Relaxed surfaces of U2C2Se (P-3m1)

Miller indices refer to the conventional cell with roughly a = 3.9 Å, c = 6.8 Å. A slab's termination, or an adsorbate's site, needn't be the most stable one. Unless it was free, the lattice is the bulk crystal's, which may come from another functional.

A (01-11) slab (12 C, 6 Se and 12 U atoms), relaxed in RPBE:
30
Lattice="3.8787 0 0 0 15.4042 0 0 0 23.2145" pbc="T T F"
C 1.939 4.328 7.935
C 0 12.03 7.935
Se 1.939 7.676 8.415
Se 0 15.378 8.415
U 0 5.296 8.487
U 1.939 12.998 8.487
U 1.939 2.301 8.864
U 0 10.003 8.864
C 0 3.269 9.533
C 1.939 10.971 9.533
C 0 5.817 10.704
C 1.939 13.519 10.704
U 1.939 6.843 11.425
U 0 14.545 11.425
Se 1.939 1.465 11.607
Se 0 9.167 11.607
U 0 3.789 11.79
U 1.939 11.491 11.79
C 1.939 4.815 12.511
C 0 12.517 12.511
C 1.939 7.363 13.682
C 0 15.066 13.682
U 1.939 0.629 14.351
U 0 8.331 14.351
U 1.939 5.336 14.727
U 0 13.038 14.727
Se 0 2.956 14.799
Se 1.939 10.658 14.799
C 0 6.304 15.28
C 1.939 14.006 15.28

A (01-11) slab with H added as an adsorbate (24 C, 1 H, 12 Se and 24 U atoms, net moment 0.9 μB), relaxed in RPBE with the first 32 atoms held:
61
Lattice="7.7574 0 0 0 15.4042 0 0 0 23.2145" pbc="T T F"
C 1.939 4.328 6.685
C 5.818 4.328 6.685
C 0 12.03 6.685
C 3.879 12.03 6.685
U 0 5.296 7.237
U 3.879 5.296 7.237
Se 1.939 7.676 7.165
Se 5.818 7.676 7.165
U 1.939 12.998 7.237
U 5.818 12.998 7.237
Se 0 15.378 7.165
Se 3.879 15.378 7.165
U 1.939 2.301 7.614
U 5.818 2.301 7.614
U 0 10.003 7.614
U 3.879 10.003 7.614
C 0 3.269 8.283
C 3.879 3.269 8.283
C 1.939 10.971 8.283
C 5.818 10.971 8.283
C 0 5.817 9.454
C 3.879 5.817 9.454
C 1.939 13.519 9.454
C 5.818 13.519 9.454
U 1.939 6.843 10.175
U 5.818 6.843 10.175
U 0 14.545 10.175
U 3.879 14.545 10.175
Se 1.939 1.465 10.357
Se 5.818 1.465 10.357
Se 0 9.167 10.357
Se 3.879 9.167 10.357
U 0 3.789 10.541
U 3.878 3.789 10.541
U 1.94 11.491 10.539
U 5.818 11.492 10.541
C 1.939 4.816 11.261
C 5.818 4.816 11.261
C 0.001 12.516 11.255
C 3.878 12.516 11.255
C 1.939 7.364 12.432
C 5.818 7.364 12.432
C 0.021 15.058 12.432
C 3.858 15.058 12.432
U 5.818 0.627 13.101
U 1.939 0.666 13.117
U 0 8.331 13.1
U 3.878 8.331 13.1
U 1.939 5.337 13.479
U 5.818 5.337 13.478
U 3.907 13.024 13.465
U 7.729 13.024 13.465
Se 3.884 2.964 13.556
Se 7.752 2.964 13.557
Se 1.939 10.659 13.566
Se 5.818 10.65 13.569
C 0 6.305 14.031
C 3.878 6.305 14.031
C 5.819 14.033 14.045
C 1.941 14.102 14.275
H 1.931 13.788 15.353

A (01-11) slab with CH3 added as an adsorbate (25 C, 3 H, 12 Se and 24 U atoms, net moment 0.7 μB), relaxed in RPBE with the first 32 atoms held:
64
Lattice="7.7574 0 0 0 15.4042 0 0 0 23.2145" pbc="T T F"
C 1.939 4.328 6.685
C 5.818 4.328 6.685
C 0 12.03 6.685
C 3.879 12.03 6.685
U 0 5.296 7.237
U 3.879 5.296 7.237
Se 1.939 7.676 7.165
Se 5.818 7.676 7.165
U 1.939 12.998 7.237
U 5.818 12.998 7.237
Se 0 15.378 7.165
Se 3.879 15.378 7.165
U 1.939 2.301 7.614
U 5.818 2.301 7.614
U 0 10.003 7.614
U 3.879 10.003 7.614
C 0 3.269 8.283
C 3.879 3.269 8.283
C 1.939 10.971 8.283
C 5.818 10.971 8.283
C 0 5.817 9.454
C 3.879 5.817 9.454
C 1.939 13.519 9.454
C 5.818 13.519 9.454
U 1.939 6.843 10.175
U 5.818 6.843 10.175
U 0 14.545 10.175
U 3.879 14.545 10.175
Se 1.939 1.465 10.357
Se 5.818 1.465 10.357
Se 0 9.167 10.357
Se 3.879 9.167 10.357
U 0 3.789 10.541
U 3.878 3.789 10.541
U 1.939 11.492 10.54
U 5.818 11.493 10.542
C 1.939 4.816 11.262
C 5.818 4.816 11.262
C 3.881 12.518 11.26
C 7.755 12.518 11.26
C 1.939 7.364 12.431
C 5.818 7.364 12.431
C 0.025 15.056 12.434
C 3.854 15.056 12.435
U 5.818 0.632 13.097
U 1.939 0.66 13.114
U 0 8.331 13.099
U 3.879 8.331 13.099
U 1.939 5.338 13.479
U 5.818 5.338 13.478
Se 1.939 10.658 13.54
U 3.904 13.033 13.473
U 7.732 13.033 13.472
Se 3.883 2.962 13.561
Se 7.753 2.962 13.561
Se 5.818 10.66 13.57
C 0 6.307 14.033
C 3.879 6.307 14.033
C 5.818 14.035 14.049
C 1.939 14.125 14.326
C 1.937 13.491 15.712
H 1.065 12.814 15.916
H 2.813 12.819 15.921
H 1.932 14.233 16.527

A (01-11) slab (24 C, 12 Se and 24 U atoms), relaxed in RPBE with the first 32 atoms held:
60
Lattice="7.7574 0 0 0 15.4042 0 0 0 23.2145" pbc="T T F"
C 1.939 4.328 6.685
C 5.818 4.328 6.685
C 0 12.03 6.685
C 3.879 12.03 6.685
U 0 5.296 7.237
U 3.879 5.296 7.237
Se 1.939 7.676 7.165
Se 5.818 7.676 7.165
U 1.939 12.998 7.237
U 5.818 12.998 7.237
Se 0 15.378 7.165
Se 3.879 15.378 7.165
U 1.939 2.301 7.614
U 5.818 2.301 7.614
U 0 10.003 7.614
U 3.879 10.003 7.614
C 0 3.269 8.283
C 3.879 3.269 8.283
C 1.939 10.971 8.283
C 5.818 10.971 8.283
C 0 5.817 9.454
C 3.879 5.817 9.454
C 1.939 13.519 9.454
C 5.818 13.519 9.454
U 1.939 6.843 10.175
U 5.818 6.843 10.175
U 0 14.545 10.175
U 3.879 14.545 10.175
Se 1.939 1.465 10.357
Se 5.818 1.465 10.357
Se 0 9.167 10.357
Se 3.879 9.167 10.357
U 0 3.789 10.54
U 3.879 3.789 10.54
U 1.939 11.491 10.541
U 5.818 11.491 10.54
C 1.939 4.815 11.261
C 5.818 4.816 11.261
C 3.88 12.517 11.261
C 7.756 12.517 11.261
C 1.939 7.363 12.432
C 5.818 7.364 12.432
C 0.002 15.066 12.431
C 3.877 15.066 12.431
U 1.939 0.629 13.099
U 5.818 0.63 13.1
U 0 8.331 13.1
U 3.878 8.332 13.1
Se 0 2.956 13.55
Se 3.879 2.956 13.55
U 1.939 5.336 13.478
U 5.818 5.337 13.478
U 0 13.039 13.477
U 3.878 13.039 13.477
Se 1.939 10.661 13.553
Se 5.818 10.66 13.551
C 0 6.304 14.029
C 3.878 6.304 14.029
C 1.939 14.007 14.029
C 5.818 14.006 14.029
